Relaxed structures: Pm-3m TiRu(100) on Pmn21 Cu2CdSiS4(010)

10 cells of TiRu(100) on 2 of Cu2CdSiS4(010), with [010] along [001]; the film is strained by +1.6% and −1.0% in the plane and +0.1% along its normal. The learned potential PET-MAD placed the film on the substrate, for up to three pairs of terminations. DFT then relaxed up to 6 Å on each side of the interface, with the rest of the substrate held and the rest of the film rigid, and the same atoms of each slab alone.

The interface (16 Cd, 32 Cu, 40 Ru, 64 S, 16 Si and 40 Ti atoms), relaxed in r2SCAN+rVV10:
208
Lattice="6.2235 0 0 0 15.1585 0 0 0 50.4" pbc="T T F"
S 0.816 1.709 7.174
S 0.82 5.879 7.173
S 0.816 9.288 7.174
S 0.82 13.458 7.173
S 4.141 -0.001 7.923
Cu 2.896 1.845 7.914
Cu 2.897 5.731 7.919
S 4.141 7.578 7.923
Cu 2.896 9.424 7.914
Cu 2.897 13.31 7.919
Si 0.065 0.003 8.194
Si 0.065 7.583 8.194
Cd 0.116 3.796 8.428
Cd 0.116 11.375 8.428
S 3.764 3.788 8.583
S 3.764 11.368 8.583
S 0.582 0.005 10.301
Cd 3.135 0.001 10.332
S 0.582 7.584 10.301
Cd 3.135 7.58 10.332
Si 3.155 3.791 10.64
Si 3.155 11.37 10.64
S 1.025 3.792 10.809
S 1.025 11.371 10.809
Cu 0.011 1.859 11.49
Cu 0.01 5.728 11.488
Cu 0.011 9.439 11.49
Cu 0.01 13.307 11.488
S 3.961 2.068 11.62
S 3.96 5.515 11.618
S 3.961 9.648 11.62
S 3.96 13.094 11.618
S 0.84 1.698 13.641
S 0.84 5.881 13.641
S 0.84 9.278 13.641
S 0.84 13.46 13.641
Cu 3.109 1.911 13.75
Cu 3.109 5.668 13.75
Cu 3.109 9.49 13.75
Cu 3.109 13.248 13.75
S 4.133 0 14.481
S 4.133 7.579 14.481
Si 0.042 0 14.666
Si 0.042 7.579 14.666
Cd 0.018 3.79 14.854
S 3.707 3.79 14.925
Cd 0.018 11.369 14.854
S 3.707 11.369 14.925
S 0.595 0 16.735
S 0.595 7.579 16.735
Cd 3.13 0 16.805
Cd 3.13 7.579 16.805
Si 3.154 3.79 16.994
Si 3.154 11.369 16.994
S 1.022 3.79 17.179
S 1.022 11.369 17.179
Cu 6.221 1.879 17.91
Cu 6.221 5.7 17.91
Cu 6.221 9.458 17.91
Cu 6.221 13.28 17.91
S 3.952 2.091 18.019
S 3.952 5.488 18.019
S 3.952 9.67 18.019
S 3.952 13.067 18.019
S 0.84 1.698 20.056
S 0.84 5.881 20.056
S 0.84 9.278 20.056
S 0.84 13.46 20.056
Cu 3.109 1.911 20.165
Cu 3.109 5.668 20.165
Cu 3.109 9.49 20.165
Cu 3.109 13.248 20.165
S 4.133 0 20.896
S 4.133 7.579 20.896
Si 0.042 0 21.081
Si 0.042 7.579 21.081
Cd 0.018 3.79 21.269
S 3.707 3.79 21.34
Cd 0.018 11.369 21.269
S 3.707 11.369 21.34
S 0.595 0 23.15
S 0.595 7.579 23.15
Cd 3.13 0 23.221
Cd 3.13 7.579 23.221
Si 3.154 3.79 23.409
Si 3.154 11.369 23.409
S 1.022 3.79 23.594
S 1.022 11.369 23.594
Cu 6.221 1.879 24.325
Cu 6.221 5.7 24.325
Cu 6.221 9.458 24.325
Cu 6.221 13.28 24.325
S 3.952 2.091 24.434
S 3.952 5.488 24.434
S 3.952 9.67 24.434
S 3.952 13.067 24.434
S 0.894 13.491 26.355
S 0.817 1.813 26.521
S 0.796 5.822 26.535
S 0.844 9.224 26.476
Cu 3.07 1.958 26.555
Cu 3.1 5.762 26.603
Cu 3.135 9.369 26.585
Cu 3.123 13.218 26.558
S 4.172 0.021 27.023
Si 0.045 0.019 27.376
Si 6.217 7.55 27.543
S 4.075 7.57 27.628
Cd 0.193 11.41 27.637
S 3.877 11.382 27.611
S 3.759 3.764 27.714
Cd 0.104 3.84 28.035
Cd 2.993 15.082 29.194
S 0.547 14.706 29.367
S 0.76 7.535 29.548
Si 3.455 11.568 29.686
Si 3.385 3.5 29.789
S 1.391 11.049 29.901
Cd 3.33 7.653 30.293
S 1.347 3.538 30.417
S 4.05 1.679 30.698
S 4.38 5.093 30.755
S 4.521 10.117 30.795
S 3.788 13.375 30.862
Cu 0.478 6.047 31.221
Cu 0.67 9.151 31.279
Cu 0.603 0.009 31.529
Cu 0.673 12.363 31.558
Ti 2.245 1.85 32.624
Ti 2.234 4.631 32.654
Ti 5.079 7.675 32.819
Ti 2.386 10.643 32.782
Ti 5.268 1.655 32.889
Ti 5.288 4.618 32.941
Ti 2.145 7.589 32.937
Ti 5.21 13.707 32.892
Ti 2.364 13.783 32.879
Ti 5.333 10.723 32.955
Ru 0.664 0.125 34.247
Ru 3.773 0.12 34.315
Ru 0.657 3.144 34.276
Ru 3.753 3.138 34.31
Ru 0.61 6.148 34.286
Ru 3.737 6.165 34.343
Ru 0.651 9.184 34.269
Ru 0.696 12.232 34.294
Ru 3.742 9.165 34.352
Ru 3.775 12.196 34.352
Ti 2.2 1.613 35.838
Ti 5.33 1.608 35.888
Ti 2.196 4.638 35.867
Ti 5.316 4.639 35.909
Ti 2.19 7.668 35.907
Ti 5.314 7.67 35.891
Ti 2.203 10.709 35.882
Ti 5.338 10.705 35.913
Ti 5.342 13.747 35.899
Ti 2.206 13.752 35.885
Ru 0.656 0.101 37.352
Ru 3.764 0.102 37.366
Ru 0.652 3.126 37.364
Ru 3.756 3.128 37.366
Ru 0.644 6.159 37.36
Ru 3.756 6.159 37.377
Ru 0.651 9.191 37.359
Ru 3.762 9.19 37.377
Ru 0.66 12.227 37.363
Ru 3.766 12.224 37.374
Ti 2.208 1.614 38.939
Ti 5.319 1.614 38.939
Ti 2.208 4.645 38.939
Ti 5.319 4.645 38.939
Ti 2.208 7.677 38.939
Ti 5.319 7.677 38.939
Ti 2.208 10.709 38.939
Ti 5.319 10.709 38.939
Ti 2.208 13.741 38.939
Ti 5.319 13.741 38.939
Ru 0.653 0.098 40.399
Ru 3.765 0.098 40.399
Ru 0.653 3.13 40.399
Ru 3.765 3.13 40.399
Ru 0.653 6.161 40.399
Ru 3.765 6.161 40.399
Ru 0.653 9.193 40.399
Ru 3.765 9.193 40.399
Ru 0.653 12.225 40.399
Ru 3.765 12.225 40.399
Ti 2.208 1.612 42.047
Ti 5.32 1.612 42.047
Ti 2.208 4.644 42.047
Ti 5.32 4.644 42.047
Ti 2.208 7.676 42.047
Ti 5.32 7.676 42.047
Ti 2.208 10.707 42.047
Ti 5.32 10.707 42.047
Ti 2.208 13.739 42.047
Ti 5.32 13.739 42.047
Ru 0.654 0.098 43.273
Ru 3.766 0.098 43.273
Ru 0.654 3.13 43.273
Ru 3.766 3.13 43.273
Ru 0.654 6.161 43.273
Ru 3.766 6.161 43.273
Ru 0.654 9.193 43.273
Ru 3.766 9.193 43.273
Ru 0.654 12.225 43.273
Ru 3.766 12.225 43.273

The strained slab of Pm-3m TiRu(100) alone (40 Ru and 40 Ti atoms), relaxed in r2SCAN+rVV10:
80
Lattice="6.2235 0 0 0 15.1585 0 0 0 24" pbc="T T F"
Ti 2.227 1.597 6.82
Ti 5.339 1.597 6.82
Ti 2.227 4.629 6.82
Ti 5.339 4.629 6.82
Ti 2.227 7.661 6.82
Ti 5.339 7.661 6.82
Ti 2.227 10.692 6.82
Ti 5.339 10.692 6.82
Ti 2.227 13.724 6.82
Ti 5.339 13.724 6.82
Ru 0.671 0.083 8.196
Ru 3.783 0.083 8.196
Ru 0.671 3.115 8.196
Ru 3.783 3.115 8.196
Ru 0.671 6.146 8.196
Ru 3.783 6.146 8.196
Ru 0.671 9.178 8.196
Ru 3.783 9.178 8.196
Ru 0.671 12.21 8.196
Ru 3.783 12.21 8.196
Ti 2.227 1.598 9.818
Ti 5.338 1.598 9.818
Ti 2.227 4.629 9.818
Ti 5.338 4.629 9.818
Ti 2.227 7.661 9.818
Ti 5.338 7.661 9.818
Ti 2.227 10.693 9.818
Ti 5.338 10.693 9.818
Ti 2.227 13.724 9.818
Ti 5.338 13.724 9.818
Ru 0.671 0.082 11.282
Ru 3.783 0.082 11.282
Ru 0.671 3.114 11.282
Ru 3.783 3.114 11.282
Ru 0.671 6.145 11.282
Ru 3.783 6.145 11.282
Ru 0.671 9.177 11.282
Ru 3.783 9.177 11.282
Ru 0.671 12.209 11.282
Ru 3.783 12.209 11.282
Ti 2.226 1.598 12.862
Ti 5.338 1.598 12.862
Ti 2.226 4.63 12.862
Ti 5.338 4.63 12.862
Ti 2.226 7.662 12.862
Ti 5.338 7.662 12.862
Ti 2.226 10.693 12.862
Ti 5.338 10.693 12.862
Ti 2.226 13.725 12.862
Ti 5.338 13.725 12.862
Ru 0.672 0.082 14.321
Ru 3.784 0.082 14.321
Ru 0.672 3.114 14.321
Ru 3.784 3.114 14.321
Ru 0.672 6.146 14.321
Ru 3.784 6.146 14.321
Ru 0.672 9.177 14.321
Ru 3.784 9.177 14.321
Ru 0.672 12.209 14.321
Ru 3.784 12.209 14.321
Ti 2.226 1.597 15.97
Ti 5.338 1.597 15.97
Ti 2.226 4.628 15.97
Ti 5.338 4.628 15.97
Ti 2.226 7.66 15.97
Ti 5.338 7.66 15.97
Ti 2.226 10.692 15.97
Ti 5.338 10.692 15.97
Ti 2.226 13.724 15.97
Ti 5.338 13.724 15.97
Ru 0.673 0.082 17.196
Ru 3.785 0.082 17.196
Ru 0.673 3.114 17.196
Ru 3.785 3.114 17.196
Ru 0.673 6.146 17.196
Ru 3.785 6.146 17.196
Ru 0.673 9.178 17.196
Ru 3.785 9.178 17.196
Ru 0.673 12.209 17.196
Ru 3.785 12.209 17.196

The interface (16 Cd, 32 Cu, 40 Ru, 64 S, 16 Si and 40 Ti atoms), relaxed in r2SCAN+rVV10:
208
Lattice="6.2235 0 0 0 15.1585 0 0 0 50.4" pbc="T T F"
S 0.816 1.709 7.285
S 0.82 5.879 7.284
S 0.816 9.288 7.285
S 0.82 13.458 7.284
S 4.141 -0.001 8.034
Cu 2.896 1.845 8.025
Cu 2.897 5.731 8.03
S 4.141 7.578 8.034
Cu 2.896 9.424 8.025
Cu 2.897 13.31 8.03
Si 0.065 0.003 8.305
Si 0.065 7.583 8.305
Cd 0.116 3.796 8.539
Cd 0.116 11.375 8.539
S 3.764 3.788 8.694
S 3.764 11.368 8.694
S 0.582 0.005 10.412
Cd 3.135 0.001 10.443
S 0.582 7.584 10.412
Cd 3.135 7.58 10.443
Si 3.155 3.791 10.751
Si 3.155 11.37 10.751
S 1.025 3.792 10.92
S 1.025 11.371 10.92
Cu 0.011 1.859 11.601
Cu 0.01 5.728 11.599
Cu 0.011 9.439 11.601
Cu 0.01 13.307 11.599
S 3.961 2.068 11.731
S 3.96 5.515 11.729
S 3.961 9.648 11.731
S 3.96 13.094 11.729
S 0.84 1.698 13.752
S 0.84 5.881 13.752
S 0.84 9.278 13.752
S 0.84 13.46 13.752
Cu 3.109 1.911 13.861
Cu 3.109 5.668 13.861
Cu 3.109 9.49 13.861
Cu 3.109 13.248 13.861
S 4.133 0 14.592
S 4.133 7.579 14.592
Si 0.042 0 14.777
Si 0.042 7.579 14.777
Cd 0.018 3.79 14.965
S 3.707 3.79 15.036
Cd 0.018 11.369 14.965
S 3.707 11.369 15.036
S 0.595 0 16.846
S 0.595 7.579 16.846
Cd 3.13 0 16.916
Cd 3.13 7.579 16.916
Si 3.154 3.79 17.105
Si 3.154 11.369 17.105
S 1.022 3.79 17.29
S 1.022 11.369 17.29
Cu 6.221 1.879 18.021
Cu 6.221 5.7 18.021
Cu 6.221 9.458 18.021
Cu 6.221 13.28 18.021
S 3.952 2.091 18.13
S 3.952 5.488 18.13
S 3.952 9.67 18.13
S 3.952 13.067 18.13
S 0.84 1.698 20.166
S 0.84 5.881 20.166
S 0.84 9.278 20.166
S 0.84 13.46 20.166
Cu 3.109 1.911 20.276
Cu 3.109 5.668 20.276
Cu 3.109 9.49 20.276
Cu 3.109 13.248 20.276
S 4.133 0 21.007
S 4.133 7.579 21.007
Si 0.042 0 21.192
Si 0.042 7.579 21.192
Cd 0.018 3.79 21.38
Cd 0.018 11.369 21.38
S 3.707 3.79 21.451
S 3.707 11.369 21.451
S 0.595 0 23.261
Cd 3.13 0 23.331
S 0.595 7.579 23.261
Cd 3.13 7.579 23.331
Si 3.154 3.79 23.519
Si 3.154 11.369 23.519
S 1.022 3.79 23.705
S 1.022 11.369 23.705
Cu 6.221 1.879 24.436
Cu 6.221 5.7 24.436
Cu 6.221 9.458 24.436
Cu 6.221 13.28 24.436
S 3.952 2.091 24.545
S 3.952 5.488 24.545
S 3.952 9.67 24.545
S 3.952 13.067 24.545
S 0.851 1.705 26.517
S 0.851 5.873 26.517
S 0.824 9.317 26.633
S 0.824 13.42 26.633
Cu 3.131 1.806 26.67
Cu 3.131 5.772 26.67
Cu 3.121 9.333 26.689
Cu 3.121 13.404 26.689
Si 6.219 0.014 27.539
Si 6.219 7.564 27.539
S 3.703 11.368 27.577
S 4.123 0.036 27.666
S 3.682 3.789 27.721
Cd 6.221 3.789 27.676
S 4.123 7.543 27.666
Cd 0.127 11.368 28.084
S 1.004 0.309 29.438
S 1.003 7.268 29.438
Si 3.594 11.368 29.675
Si 3.256 3.789 29.788
S 1.15 3.789 30.143
S 4.831 9.744 30.248
S 4.831 12.992 30.248
S 1.64 11.368 30.572
S 4.177 2.083 30.665
S 4.177 5.495 30.664
Cd 2.968 8.184 30.789
Cd 2.968 14.551 30.79
Cu 0.177 1.911 30.901
Cu 0.177 5.666 30.902
Cu 0.092 8.244 31.227
Cu 0.093 14.491 31.226
Ru 4.483 3.788 32.535
Ru 1.395 3.788 32.632
Ru 1.604 9.961 32.632
Ru 1.604 12.773 32.632
Ru 4.56 0.877 32.686
Ru 4.56 6.699 32.686
Ru 4.707 9.838 32.655
Ru 4.707 12.897 32.655
Ru 1.575 0.808 32.756
Ru 1.575 6.769 32.756
Ti 6.18 2.288 34.002
Ti 6.18 5.289 34.002
Ti 0.026 8.336 33.962
Ti 3.13 8.369 33.987
Ti 3.138 11.367 34.029
Ti 6.206 11.367 33.995
Ti 0.025 14.398 33.962
Ti 3.13 14.366 33.987
Ti 3.049 2.302 34.054
Ti 3.049 5.274 34.054
Ru 4.655 0.749 35.625
Ru 1.543 0.757 35.638
Ru 1.516 3.788 35.627
Ru 4.644 3.788 35.614
Ru 1.543 6.819 35.638
Ru 4.655 6.827 35.625
Ru 1.554 9.846 35.616
Ru 4.667 9.85 35.624
Ru 1.554 12.889 35.616
Ru 4.667 12.885 35.624
Ti 3.094 2.265 37.095
Ti 6.202 2.265 37.086
Ti 3.094 5.311 37.095
Ti 6.202 5.311 37.086
Ti 3.101 8.339 37.076
Ti 6.213 8.338 37.069
Ti 3.107 11.367 37.088
Ti 6.219 11.367 37.078
Ti 3.101 14.395 37.076
Ti 6.213 14.396 37.069
Ru 1.542 0.756 38.647
Ru 4.654 0.756 38.647
Ru 1.542 3.788 38.647
Ru 4.654 3.788 38.647
Ru 1.542 6.82 38.647
Ru 4.654 6.82 38.647
Ru 1.542 9.851 38.647
Ru 4.654 9.851 38.647
Ru 1.542 12.883 38.647
Ru 4.654 12.883 38.647
Ti 3.098 2.273 40.153
Ti 6.21 2.273 40.153
Ti 3.098 5.305 40.153
Ti 6.21 5.305 40.153
Ti 3.098 8.337 40.153
Ti 6.21 8.337 40.153
Ti 3.098 11.368 40.153
Ti 6.21 11.368 40.153
Ti 3.098 14.4 40.153
Ti 6.21 14.4 40.153
Ru 1.542 0.753 41.742
Ru 4.654 0.753 41.742
Ru 1.542 3.785 41.742
Ru 4.654 3.785 41.742
Ru 1.542 6.817 41.742
Ru 4.654 6.817 41.742
Ru 1.542 9.849 41.742
Ru 4.654 9.849 41.742
Ru 1.542 12.88 41.742
Ru 4.654 12.88 41.742
Ti 3.1 2.276 43.145
Ti 6.212 2.276 43.145
Ti 3.1 5.308 43.145
Ti 6.212 5.308 43.145
Ti 3.1 8.34 43.145
Ti 6.212 8.34 43.145
Ti 3.1 11.371 43.145
Ti 6.212 11.371 43.145
Ti 3.1 14.403 43.145
Ti 6.212 14.403 43.145

The strained slab of Pm-3m TiRu(100) alone (40 Ru and 40 Ti atoms), relaxed in r2SCAN+rVV10:
80
Lattice="6.2235 0 0 0 15.1585 0 0 0 24" pbc="T T F"
Ru 1.565 0.756 6.793
Ru 4.677 0.756 6.793
Ru 1.565 3.787 6.793
Ru 4.677 3.787 6.793
Ru 1.565 6.819 6.793
Ru 4.677 6.819 6.793
Ru 1.565 9.851 6.793
Ru 4.677 9.851 6.793
Ru 1.565 12.882 6.793
Ru 4.677 12.882 6.793
Ti 0.009 2.271 8.051
Ti 3.12 2.271 8.051
Ti 0.009 5.303 8.051
Ti 3.12 5.303 8.051
Ti 0.009 8.335 8.051
Ti 3.12 8.335 8.051
Ti 0.009 11.367 8.051
Ti 3.12 11.367 8.051
Ti 0.009 14.398 8.051
Ti 3.12 14.398 8.051
Ru 1.565 0.756 9.687
Ru 4.677 0.756 9.687
Ru 1.565 3.787 9.687
Ru 4.677 3.787 9.687
Ru 1.565 6.819 9.687
Ru 4.677 6.819 9.687
Ru 1.565 9.851 9.687
Ru 4.677 9.851 9.687
Ru 1.565 12.882 9.687
Ru 4.677 12.882 9.687
Ti 0.009 2.272 11.133
Ti 3.121 2.272 11.133
Ti 0.009 5.304 11.133
Ti 3.121 5.304 11.133
Ti 0.009 8.335 11.133
Ti 3.121 8.335 11.133
Ti 0.009 11.367 11.133
Ti 3.121 11.367 11.133
Ti 0.009 14.399 11.133
Ti 3.121 14.399 11.133
Ru 1.565 0.756 12.701
Ru 4.677 0.756 12.701
Ru 1.565 3.787 12.701
Ru 4.677 3.787 12.701
Ru 1.565 6.819 12.701
Ru 4.677 6.819 12.701
Ru 1.565 9.851 12.701
Ru 4.677 9.851 12.701
Ru 1.565 12.882 12.701
Ru 4.677 12.882 12.701
Ti 0.009 2.273 14.207
Ti 3.121 2.273 14.207
Ti 0.009 5.304 14.207
Ti 3.121 5.304 14.207
Ti 0.009 8.336 14.207
Ti 3.121 8.336 14.207
Ti 0.009 11.368 14.207
Ti 3.121 11.368 14.207
Ti 0.009 14.4 14.207
Ti 3.121 14.4 14.207
Ru 1.565 0.753 15.796
Ru 4.677 0.753 15.796
Ru 1.565 3.785 15.796
Ru 4.677 3.785 15.796
Ru 1.565 6.816 15.796
Ru 4.677 6.816 15.796
Ru 1.565 9.848 15.796
Ru 4.677 9.848 15.796
Ru 1.565 12.88 15.796
Ru 4.677 12.88 15.796
Ti 0.011 2.276 17.198
Ti 3.123 2.276 17.198
Ti 0.011 5.308 17.198
Ti 3.123 5.308 17.198
Ti 0.011 8.339 17.198
Ti 3.123 8.339 17.198
Ti 0.011 11.371 17.198
Ti 3.123 11.371 17.198
Ti 0.011 14.403 17.198
Ti 3.123 14.403 17.198
